Relaxed surfaces of BeMoN2 (P63mc)

Miller indices refer to the conventional cell with roughly a = 2.8 Å, c = 9.7 Å. A slab's termination, or an adsorbate's site, needn't be the most stable one. Unless it was free, the lattice is the bulk crystal's, which may come from another functional.

A (0001) slab (8 Be, 8 Mo and 16 N atoms), relaxed in r2SCAN with the first 20 atoms held:
32
Lattice="2.8422 0 0 0 4.9228 0 0 0 34.6769" pbc="T T F"
Be 0 1.641 12.314
Be 1.421 4.102 12.314
N 1.421 0.82 13.091
N 0 3.282 13.091
Mo 0 0 14.486
Mo 1.421 2.461 14.486
N 1.421 0.82 15.721
N 0 3.282 15.721
Be 1.421 0.82 17.338
Be 0 3.282 17.338
N 0 1.641 18.115
N 1.421 4.102 18.115
Mo 0 0 19.51
Mo 1.421 2.461 19.51
N 0 1.641 20.745
N 1.421 4.102 20.745
Be 0 1.641 22.363
Be 1.421 4.102 22.363
N 1.421 0.82 23.139
N 0 3.282 23.139
Be 1.421 0.76 7.642
N 0 1.536 8.087
N 1.421 4.174 8.257
Mo 1.421 2.496 9.419
Mo 0 4.907 9.56
N 0 1.681 10.68
N 1.421 4.067 10.728
Mo 0 4.911 24.484
Mo 1.421 2.478 24.645
N 1.421 0.721 25.92
N 0 3.368 25.859
Be 0 4.839 26.666

A (10-10) slab (10 Be, 10 Mo and 20 N atoms), relaxed in r2SCAN:
40
Lattice="2.8422 0 0 0 10.0484 0 0 0 26.8871" pbc="T T F"
Mo 0 7.056 7.356
N 1.421 8.343 8.021
N 1.421 5.761 8.149
Be 1.421 9.901 8.5
Be 0 4.889 8.769
N 0 3.299 8.925
N 0 0.608 8.999
Mo 1.421 2.142 9.679
Mo 1.421 7.122 9.767
N 0 5.748 10.596
N 0 8.33 10.592
Be 0 9.98 10.585
N 1.421 0.699 11.393
N 1.421 3.309 11.355
Be 1.421 4.936 11.367
Mo 0 2.08 12.186
Mo 0 7.117 12.237
N 1.421 5.719 13.038
Be 1.421 9.968 13.033
N 1.421 8.346 13.059
N 0 0.695 13.849
N 0 3.321 13.828
Be 0 4.944 13.854
Mo 1.421 2.092 14.65
Mo 1.421 7.104 14.701
N 0 5.723 15.494
N 0 8.333 15.532
Be 0 9.96 15.52
N 1.421 0.724 16.291
N 1.421 3.306 16.295
Be 1.421 4.956 16.302
Mo 0 2.098 17.12
Mo 0 7.166 17.208
N 1.421 5.632 17.888
N 1.421 8.323 17.962
Be 1.421 9.914 18.118
Be 0 4.877 18.388
N 0 0.736 18.738
N 0 3.319 18.866
Mo 1.421 2.031 19.531

A (0001) slab (4 Be, 4 Mo and 8 N atoms), relaxed in r2SCAN with the first 8 atoms held:
16
Lattice="2.8422 0 0 -1.4211 2.4614 0 0 0 33.0592" pbc="T T F"
Be 0 1.641 12.314
N 1.421 0.82 13.091
Mo 0 0 14.486
N 1.421 0.82 15.721
Be 1.421 0.82 17.338
N 0 1.641 18.115
Mo 0 0 19.51
N 0 1.641 20.745
Be 1.421 0.82 7.446
N 0 1.641 7.762
Mo 0 0 9.442
N 0 1.641 10.688
Be 0 1.641 22.375
N 1.421 0.82 23.138
Mo 0 0 24.584
N 1.421 0.82 25.704

A (10-11) slab (10 Be, 10 Mo and 20 N atoms), relaxed in r2SCAN with the first 13 atoms held:
40
Lattice="2.8422 0 0 1.4211 10.3455 0 0 0 26.6003" pbc="T T F"
Be 2.842 8.89 11.156
Mo 2.842 5.729 12.071
N 1.421 9.449 12.138
N 1.421 4.179 12.536
N 2.842 1.658 12.764
Be 2.842 3.23 13.149
N 1.421 6.733 13.162
Mo 1.421 0.263 13.267
Be 1.421 8.305 13.547
Mo 1.421 5.143 14.462
N 2.842 8.864 14.529
N 2.842 3.593 14.927
N 1.421 1.073 15.155
Mo 2.842 6.858 7.312
N 1.421 5.386 7.75
N 2.842 2.768 7.925
Be 2.842 4.392 8.102
N 1.421 7.944 8.283
Mo 1.421 1.568 8.54
Be 1.421 9.466 8.901
Mo 1.421 6.324 9.662
N 2.842 10.04 9.706
N 2.842 4.79 10.146
N 1.421 2.256 10.381
Be 1.421 3.848 10.743
N 2.842 7.311 10.745
Mo 2.842 0.84 10.886
Be 1.421 2.67 15.562
N 2.842 6.098 15.578
Mo 1.421 10.048 15.638
Be 2.842 7.67 15.928
N 1.421 8.3 16.751
Mo 2.842 4.59 16.981
N 1.421 2.911 17.259
Be 2.842 1.996 17.595
N 2.842 0.337 17.738
N 1.421 5.533 18.012
Mo 2.842 9.185 17.971
Be 1.421 6.967 18.865
N 2.842 7.804 19.177

A (20-21) slab (18 Be, 18 Mo and 36 N atoms), relaxed in r2SCAN with the first 27 atoms held:
72
Lattice="2.8422 0 0 1.4211 20.2471 0 0 0 26.4226" pbc="T T F"
Be 1.421 4.398 11.098
Mo 2.842 1.466 11.566
N 2.842 15.242 11.6
N 1.421 10.155 11.803
N 2.842 17.852 11.919
N 1.421 12.766 12.123
Be 2.842 19.458 12.116
Mo 2.842 6.453 12.176
Be 1.421 14.371 12.32
N 1.421 4.969 12.821
Mo 2.842 11.44 12.787
N 1.421 20.129 13.025
N 1.421 7.579 13.141
N 2.842 2.493 13.344
Be 1.421 9.185 13.338
Mo 2.842 16.427 13.398
Be 2.842 4.098 13.541
Mo 1.421 1.167 14.009
N 1.421 14.943 14.043
N 2.842 9.856 14.246
N 1.421 17.553 14.362
Mo 1.421 6.154 14.619
N 2.842 12.467 14.566
Be 1.421 19.159 14.559
Be 2.842 14.072 14.763
Mo 1.421 11.141 15.23
N 2.842 4.669 15.264
Mo 2.842 6.99 7.324
N 1.421 5.576 7.923
N 1.421 8.175 8.157
Be 2.842 4.626 8.344
N 2.842 3.001 8.386
Mo 2.842 16.976 8.567
Be 1.421 9.671 8.837
Mo 1.421 1.882 9.149
N 1.421 15.596 9.192
N 2.842 10.361 9.424
N 1.421 18.182 9.383
Mo 1.421 6.734 9.725
N 2.842 13.045 9.7
Be 2.842 14.649 9.771
Be 1.421 19.766 9.803
Mo 1.421 11.805 10.304
N 2.842 5.28 10.399
N 1.421 0.183 10.545
N 2.842 7.844 10.687
N 1.421 2.796 10.892
Be 2.842 9.492 10.914
Mo 1.421 16.741 10.958
N 2.842 19.863 15.453
N 2.842 7.246 15.6
N 1.421 2.181 15.779
Be 2.842 8.847 15.779
Mo 1.421 16.143 15.907
Be 1.421 3.838 15.981
Mo 2.842 0.879 16.447
N 2.842 14.533 16.417
N 1.421 9.544 16.544
N 2.842 17.21 16.787
Be 1.421 13.655 16.863
Mo 2.842 5.95 17.171
N 1.421 12.039 17.232
Be 2.842 18.769 17.151
N 1.421 4.318 17.64
Mo 2.842 10.581 17.644
N 1.421 19.573 17.879
Be 2.842 3.51 18.041
N 1.421 7 18.098
N 2.842 1.887 18.318
Mo 1.421 0.524 18.82
Be 1.421 8.513 18.793
N 2.842 9.373 19.023
